Relaxed structures: P6/mmm YbSi2(11-21) on Pnnm CrB4(100)

2 cells of YbSi2(11-21) on 4 of CrB4(100), with [2-1-1-3] along [001]; the film is strained by +0.1% and −3.6% in the plane and +1.4% along its normal. The learned potential PET-MAD placed the film on the substrate, for up to three pairs of terminations. DFT then relaxed up to 6 Å on each side of the interface, with the rest of the substrate held and the rest of the film rigid, and the same atoms of each slab alone.

The interface (80 B, 20 Cr, 28 Si and 14 Yb atoms), relaxed in r2SCAN+rVV10:
142
Lattice="-5.6903 0 0 -2.8451 -10.9032 0 0 0 38.4" pbc="T T F"
B -7.115 -10.072 7.501
B -4.27 -10.072 7.501
B -4.27 -4.62 7.501
B -1.425 -4.62 7.501
B -5.694 -9.155 7.583
B -2.849 -9.155 7.583
B -5.694 -3.704 7.583
B -2.849 -3.704 7.583
B -7.115 -6.57 7.76
B -4.27 -6.57 7.76
B -4.27 -1.119 7.76
B -1.425 -1.119 7.76
B -5.694 -7.504 7.996
B -2.849 -7.504 7.996
B -5.694 -2.052 7.996
B -2.849 -2.052 7.996
Cr -5.691 -5.465 8.729
Cr -2.846 -5.465 8.729
Cr -5.691 -0.013 8.729
Cr -2.846 -0.013 8.729
B -5.69 -8.874 9.51
B -2.845 -8.874 9.51
B -5.69 -3.423 9.51
B -2.845 -3.423 9.51
B -5.689 -7.192 9.855
B -2.844 -7.192 9.855
B -5.689 -1.74 9.855
B -2.844 -1.74 9.855
B -7.113 -9.904 10.059
B -4.268 -9.904 10.059
B -4.268 -4.452 10.059
B -1.423 -4.452 10.059
B -7.114 -6.173 10.373
B -4.269 -6.173 10.373
B -4.269 -0.722 10.373
B -1.424 -0.722 10.373
Cr -7.114 -8.175 11.124
Cr -4.269 -8.175 11.124
Cr -4.269 -2.724 11.124
Cr -1.424 -2.724 11.124
B -7.113 -10.186 11.893
B -4.268 -10.186 11.893
B -4.268 -4.734 11.893
B -1.423 -4.734 11.893
B -7.113 -6.434 12.186
B -4.268 -6.434 12.186
B -4.268 -0.982 12.186
B -1.423 -0.982 12.186
B -5.69 -9.16 12.417
B -2.845 -9.16 12.417
B -5.69 -3.708 12.417
B -2.845 -3.708 12.417
B -5.69 -7.46 12.71
B -2.845 -7.46 12.71
B -5.69 -2.009 12.71
B -2.845 -2.009 12.71
Cr -5.69 -5.452 13.478
Cr -2.845 -5.452 13.478
Cr -2.845 0 13.478
Cr 0 0 13.478
B -5.701 -8.909 14.27
B -2.838 -8.908 14.269
B -5.688 -3.46 14.255
B -2.849 -3.459 14.254
B -5.701 -7.2 14.547
B -2.836 -7.201 14.547
B -5.686 -1.757 14.526
B -2.854 -1.757 14.526
B -4.27 -9.927 14.805
B -4.269 -4.488 14.822
B -1.422 -4.489 14.808
B -7.116 -9.944 14.868
B -4.268 -6.194 15.023
B -4.271 -0.753 15.013
B -1.422 -0.748 14.985
B -7.11 -6.178 15.057
Cr -4.268 -8.159 15.79
Cr -4.274 -2.709 15.826
Cr -1.424 -2.709 15.791
Cr -7.11 -8.157 15.863
B -1.414 -4.706 16.638
B -4.279 -10.106 16.659
B -4.263 -4.642 16.745
B -7.123 -10.079 16.785
B -1.431 -0.901 16.836
B -4.267 -6.365 16.904
B -4.277 -0.915 16.921
B -7.103 -6.419 17.037
B -2.805 -3.684 17.127
B -5.675 -9.084 17.232
B -2.889 -9.075 17.228
B -5.732 -3.685 17.158
B -5.741 -1.89 17.223
B -2.813 -1.898 17.196
B -5.642 -7.345 17.302
B -2.884 -7.332 17.272
Cr -5.659 -5.444 18.186
Cr -2.837 -5.44 18.18
Cr -2.83 -0.039 18.186
Cr -0.032 -0.013 18.182
Si -4.33 -9.119 18.92
Yb -4.24 -2.807 19.063
Si -1.415 -1.626 19.234
Yb -7.164 -8.125 19.328
Si -1.391 -3.974 19.353
Si -7.179 -10.9 20.064
Si -4.119 -5.785 20.113
Si -4.437 -7.927 20.991
Si -6.353 -2.658 21.266
Yb -4.555 -10.773 21.509
Si -4.182 -1.667 21.668
Yb -6.499 -5.554 21.795
Si -6.303 -8.451 22.488
Si -3.623 -5.182 22.523
Si -7.585 -10.45 22.608
Si -2.459 -3.093 22.689
Yb -3.462 -7.921 23.708
Yb -5.072 -2.485 23.989
Si -3.508 -10.806 24.508
Si -6.357 -7.175 24.509
Si -4.931 -5.354 24.508
Si -2.089 -1.723 24.509
Yb -6.326 -10.101 25.422
Yb -2.058 -4.649 25.422
Si -3.455 -9.408 26.355
Si -2.026 -7.581 26.35
Si -4.878 -3.956 26.355
Si -3.449 -2.13 26.35
Yb -4.853 -6.875 27.262
Yb -0.585 -1.424 27.262
Si -4.88 -9.757 28.161
Si -2.048 -6.141 28.17
Si -6.302 -4.305 28.161
Si -3.471 -0.69 28.17
Yb -7.673 -9.08 29.121
Yb -3.405 -3.628 29.121
Si -4.779 -8.424 30.101
Si -3.324 -6.554 30.11
Si -6.202 -2.972 30.101
Si -4.746 -1.103 30.11
Yb -6.17 -5.872 30.754
Yb -1.903 -0.421 30.754

The strained slab of P6/mmm YbSi2(11-21) alone (28 Si and 14 Yb atoms), relaxed in r2SCAN+rVV10:
42
Lattice="-5.6903 0 0 -2.8451 -10.9032 0 0 0 25.6" pbc="T T F"
Si -1.733 -2.28 6.783
Si -4.904 -9.626 7.111
Si -0.289 -0.479 7.157
Si -3.551 -0.637 7.258
Yb -3.639 -3.621 8.333
Yb -7.785 -9.056 8.372
Si -3.407 -6.47 8.934
Si -4.971 -8.221 8.969
Si -6.443 -3.086 8.951
Si -4.871 -1.166 9.224
Yb -2.047 -0.388 9.917
Yb -6.362 -5.843 10.06
Si -7.757 -10.508 10.936
Si -6.224 -8.785 10.9
Si -3.521 -5.171 10.889
Si -2.085 -3.339 10.862
Yb -3.485 -8.03 11.8
Yb -4.96 -2.578 11.809
Si -6.386 -7.318 12.662
Si -4.96 -5.497 12.661
Si -2.118 -1.866 12.662
Si -0.692 -0.046 12.661
Yb -6.355 -10.244 13.575
Yb -2.087 -4.792 13.575
Si -3.484 -9.551 14.508
Si -2.056 -7.724 14.503
Si -4.907 -4.099 14.508
Si -3.478 -2.273 14.503
Yb -4.882 -7.018 15.415
Yb -0.614 -1.567 15.415
Si -4.909 -9.899 16.314
Si -2.077 -6.284 16.323
Si -6.331 -4.448 16.314
Si -3.5 -0.833 16.323
Yb -7.702 -9.223 17.274
Yb -3.435 -3.771 17.274
Si -4.809 -8.567 18.254
Si -3.353 -6.697 18.263
Si -6.231 -3.115 18.254
Si -4.776 -1.246 18.263
Yb -6.199 -6.015 18.907
Yb -1.932 -0.564 18.907

The interface (80 B, 20 Cr, 28 Si and 14 Yb atoms), relaxed in r2SCAN+rVV10:
142
Lattice="-5.6903 0 0 -2.8451 -10.9032 0 0 0 38.4" pbc="T T F"
B -7.115 -10.072 7.414
B -4.27 -10.072 7.414
B -4.27 -4.62 7.414
B -1.425 -4.62 7.414
B -5.694 -9.155 7.496
B -2.849 -9.155 7.496
B -5.694 -3.704 7.496
B -2.849 -3.704 7.496
B -7.115 -6.57 7.673
B -4.27 -6.57 7.673
B -4.27 -1.119 7.673
B -1.425 -1.119 7.673
B -5.694 -7.504 7.91
B -2.849 -7.504 7.91
B -5.694 -2.052 7.91
B -2.849 -2.052 7.91
Cr -5.691 -5.465 8.643
Cr -2.846 -5.465 8.643
Cr -5.691 -0.013 8.643
Cr -2.846 -0.013 8.643
B -5.69 -8.874 9.424
B -2.845 -8.874 9.424
B -5.69 -3.423 9.424
B -2.845 -3.423 9.424
B -5.689 -7.192 9.769
B -2.844 -7.192 9.769
B -5.689 -1.74 9.769
B -2.844 -1.74 9.769
B -7.113 -9.904 9.973
B -4.268 -9.904 9.973
B -4.268 -4.452 9.973
B -1.423 -4.452 9.973
B -7.114 -6.173 10.287
B -4.269 -6.173 10.287
B -4.269 -0.722 10.287
B -1.424 -0.722 10.287
Cr -7.114 -8.175 11.037
Cr -4.269 -8.175 11.037
Cr -4.269 -2.724 11.037
Cr -1.424 -2.724 11.037
B -7.113 -10.186 11.807
B -4.268 -10.186 11.807
B -4.268 -4.734 11.807
B -1.423 -4.734 11.807
B -7.113 -6.434 12.1
B -4.268 -6.434 12.1
B -4.268 -0.982 12.1
B -1.423 -0.982 12.1
B -5.69 -9.16 12.331
B -2.845 -9.16 12.331
B -5.69 -3.708 12.331
B -2.845 -3.708 12.331
B -5.69 -7.46 12.624
B -2.845 -7.46 12.624
B -5.69 -2.009 12.624
B -2.845 -2.009 12.624
Cr -5.69 -5.452 13.392
Cr -2.845 -5.452 13.392
Cr -2.845 0 13.392
Cr 0 0 13.392
B -5.685 -8.911 14.173
B -2.854 -8.91 14.171
B -5.679 -3.457 14.18
B -2.852 -3.456 14.18
B -5.691 -7.204 14.449
B -2.853 -7.203 14.447
B -5.677 -1.752 14.46
B -2.85 -1.75 14.462
B -7.114 -9.933 14.713
B -1.423 -4.476 14.724
B -4.264 -9.951 14.771
B -4.266 -4.496 14.775
B -7.119 -6.19 14.929
B -4.271 -6.203 14.937
B -1.413 -0.758 14.926
B -4.264 -0.727 14.954
Cr -7.123 -8.154 15.692
Cr -4.27 -8.158 15.746
Cr -1.416 -2.705 15.713
Cr -4.265 -2.71 15.753
B -7.1 -10.163 16.52
B -1.436 -4.663 16.588
B -4.247 -10.062 16.721
B -4.276 -4.633 16.69
B -7.136 -6.371 16.831
B -4.286 -6.385 16.854
B -4.249 -0.966 16.876
B -1.399 -0.9 16.866
B -5.74 -9.118 17.071
B -2.793 -9.119 17.087
B -5.75 -7.34 17.143
B -5.742 -3.656 17.104
B -2.796 -3.655 17.116
B -2.824 -7.341 17.162
B -5.719 -1.886 17.188
B -2.783 -1.886 17.164
Cr -5.723 -5.462 18.075
Cr -2.874 -5.476 18.097
Cr -5.595 0 18.093
Cr -2.862 -0.001 18.053
Si -7.157 -8.893 18.879
Yb -4.345 -8.294 19.028
Yb -4.222 -2.833 19.054
Si -1.442 -3.897 19.219
Si -4.431 -5.571 20.027
Si -4.01 -0.132 20.051
Yb -1.042 -0.862 20.723
Yb -1.722 -6.474 20.815
Si -3.169 -8.979 21.567
Si -1.925 -3.48 21.616
Si -3.621 -1.774 21.698
Si -4.644 -7.128 21.763
Yb -6.222 -9.66 22.647
Yb -4.857 -4.215 22.695
Si -3.458 -10.37 23.431
Si -6.208 -6.742 23.493
Si -1.993 -4.938 23.465
Si -4.844 -1.253 23.573
Yb -3.413 -7.506 24.376
Yb -1.99 -2.054 24.376
Si -4.81 -10.032 25.289
Si -6.237 -8.211 25.291
Si -3.388 -4.58 25.289
Si -4.814 -2.76 25.291
Yb -7.628 -10.731 26.205
Yb -6.205 -5.279 26.205
Si -7.599 -7.816 27.136
Si -3.349 -5.979 27.138
Si -6.176 -2.364 27.136
Si -1.927 -0.527 27.138
Yb -4.723 -8.503 27.984
Yb -3.3 -3.052 27.984
Si -7.551 -9.185 29.032
Si -4.669 -5.583 29.031
Si -6.129 -3.733 29.032
Si -3.246 -0.132 29.031
Yb -1.84 -6.3 30.076
Yb -0.417 -0.848 30.076
Si -3.365 -8.904 30.784
Si -4.769 -7.096 30.788
Si -1.942 -3.452 30.784
Si -3.346 -1.645 30.788

The strained slab of P6/mmm YbSi2(11-21) alone (28 Si and 14 Yb atoms), relaxed in r2SCAN+rVV10:
42
Lattice="-5.6903 0 0 -2.8451 -10.9032 0 0 0 25.6" pbc="T T F"
Yb -4.872 -8.556 7.108
Yb -3.449 -3.104 7.108
Si -7.697 -9.197 7.654
Si -4.799 -5.645 7.655
Si -6.275 -3.745 7.654
Si -3.376 -0.193 7.655
Yb -1.94 -6.304 8.747
Yb -0.517 -0.852 8.747
Si -3.326 -8.837 9.575
Si -4.764 -6.996 9.581
Si -1.903 -3.385 9.575
Si -3.342 -1.545 9.581
Yb -6.208 -9.57 10.477
Yb -4.786 -4.118 10.477
Si -3.349 -10.284 11.387
Si -6.193 -6.651 11.378
Si -1.925 -4.832 11.387
Si -4.77 -1.198 11.379
Yb -3.356 -7.38 12.261
Yb -1.933 -1.929 12.261
Si -4.753 -9.906 13.175
Si -6.18 -8.085 13.176
Si -3.331 -4.454 13.175
Si -4.757 -2.634 13.176
Yb -7.571 -10.605 14.09
Yb -6.148 -5.154 14.09
Si -7.542 -7.69 15.021
Si -3.292 -5.853 15.023
Si -6.119 -2.239 15.021
Si -1.87 -0.402 15.023
Yb -4.666 -8.377 15.869
Yb -3.244 -2.926 15.869
Si -7.494 -9.059 16.917
Si -4.612 -5.457 16.916
Si -6.072 -3.608 16.917
Si -3.189 -0.006 16.916
Yb -1.783 -6.174 17.962
Yb -0.36 -0.723 17.962
Si -3.308 -8.778 18.669
Si -4.712 -6.971 18.673
Si -1.885 -3.326 18.669
Si -3.289 -1.519 18.673

The interface (80 B, 20 Cr, 28 Si and 14 Yb atoms), relaxed in r2SCAN+rVV10:
142
Lattice="-5.6903 0 0 -2.8451 -10.9032 0 0 0 38.4" pbc="T T F"
B -7.113 -6.765 7.203
B -4.268 -6.765 7.203
B -4.268 -1.313 7.203
B -1.423 -1.313 7.203
B -5.692 -7.612 7.486
B -2.847 -7.612 7.486
B -5.692 -2.161 7.486
B -2.847 -2.161 7.486
Cr -5.691 -5.497 8.021
Cr -2.846 -5.497 8.021
Cr -5.691 -0.045 8.021
Cr -2.846 -0.045 8.021
B -5.69 -8.864 8.805
B -2.845 -8.864 8.805
B -5.69 -3.412 8.805
B -2.845 -3.412 8.805
B -7.112 -9.855 9.244
B -4.267 -9.855 9.244
B -5.689 -7.175 9.2
B -2.844 -7.175 9.2
B -4.267 -4.403 9.244
B -1.422 -4.403 9.244
B -5.689 -1.724 9.2
B -2.844 -1.724 9.2
B -7.114 -6.134 9.656
B -4.269 -6.134 9.656
B -4.269 -0.682 9.656
B -1.424 -0.682 9.656
Cr -7.114 -8.174 10.478
Cr -4.269 -8.174 10.478
Cr -4.269 -2.723 10.478
Cr -1.424 -2.723 10.478
B -7.113 -10.184 11.168
B -4.268 -10.184 11.168
B -4.268 -4.733 11.168
B -1.422 -4.733 11.168
B -7.112 -6.425 11.495
B -4.267 -6.425 11.495
B -4.267 -0.974 11.495
B -1.422 -0.974 11.495
B -5.69 -9.16 11.717
B -2.845 -9.16 11.717
B -5.69 -3.708 11.717
B -2.845 -3.708 11.717
B -5.69 -7.46 12.01
B -2.845 -7.46 12.01
B -5.69 -2.009 12.01
B -2.845 -2.009 12.01
Cr -5.69 -5.452 12.778
Cr -2.845 -5.452 12.778
Cr -2.845 0 12.778
Cr 0 0 12.778
B -5.69 -8.895 13.546
B -2.845 -8.895 13.546
B -5.69 -3.443 13.546
B -2.845 -3.443 13.546
B -5.696 -7.19 13.854
B -2.842 -7.189 13.855
B -5.691 -1.739 13.851
B -2.841 -1.738 13.856
B -7.121 -9.927 14.067
B -4.268 -9.93 14.061
B -4.269 -4.475 14.059
B -1.415 -4.482 14.071
B -7.105 -6.168 14.4
B -4.271 -6.171 14.384
B -4.274 -0.717 14.39
B -1.422 -0.717 14.393
Cr -7.118 -8.181 15.114
Cr -4.275 -8.182 15.105
Cr -4.259 -2.729 15.108
Cr -1.412 -2.729 15.117
B -7.141 -10.227 15.883
B -4.278 -10.236 15.885
B -4.253 -4.776 15.883
B -1.389 -4.79 15.889
B -5.705 -9.206 16.314
B -4.259 -6.485 16.273
B -2.825 -3.761 16.311
B -4.279 -1.036 16.28
B -1.424 -1.038 16.324
B -2.873 -9.185 16.386
B -7.093 -6.496 16.356
B -5.661 -3.729 16.388
B -2.848 -7.502 16.747
B -5.695 -7.515 16.765
B -5.683 -2.052 16.76
B -2.835 -2.062 16.755
Cr -5.752 -10.836 17.494
Cr -2.853 -10.845 17.53
Cr -5.575 -5.391 17.545
Cr -2.859 -5.391 17.479
B -5.707 -8.829 18.018
B -2.785 -3.394 18.022
B -2.95 -8.79 18.115
B -5.622 -3.341 18.113
B -4.331 -9.719 18.627
B -7.21 -9.514 18.646
B -4.182 -4.158 18.65
B -1.327 -4.097 18.672
Yb -6.98 -6.981 19.345
Yb -1.602 -1.545 19.341
Si -4.194 -6.164 19.365
Si -4.393 -0.686 19.417
Si -5.81 -9.829 20.058
Si -2.573 -4.43 20.155
Yb -3.309 -9.098 20.975
Yb -5.218 -3.629 20.964
Si -4.792 -6.51 21.742
Si -6.321 -8.284 21.881
Si -2.186 -2.848 21.937
Si -0.613 -1.051 21.945
Yb -3.515 -0.324 22.797
Yb -2.137 -5.767 22.864
Si -5.004 -5.084 23.638
Si -3.515 -10.478 23.704
Si -7.721 -8.705 23.715
Si -3.609 -3.236 23.702
Yb -4.981 -7.926 24.571
Yb -0.713 -2.474 24.571
Si -4.956 -10.852 25.484
Si -2.115 -7.22 25.486
Si -6.379 -5.4 25.484
Si -3.537 -1.769 25.486
Yb -7.773 -10.152 26.4
Yb -3.506 -4.701 26.4
Si -4.918 -9.453 27.333
Si -3.477 -7.616 27.33
Si -6.34 -4.001 27.333
Si -4.899 -2.164 27.33
Yb -6.291 -6.928 28.179
Yb -2.024 -1.477 28.179
Si -6.237 -9.848 29.226
Si -3.429 -6.247 29.227
Si -1.969 -4.397 29.226
Si -4.852 -0.795 29.227
Yb -3.408 -9.132 30.271
Yb -4.831 -3.68 30.271
Si -6.337 -8.335 30.983
Si -4.933 -6.528 30.979
Si -2.069 -2.884 30.983
Si -0.666 -1.076 30.979
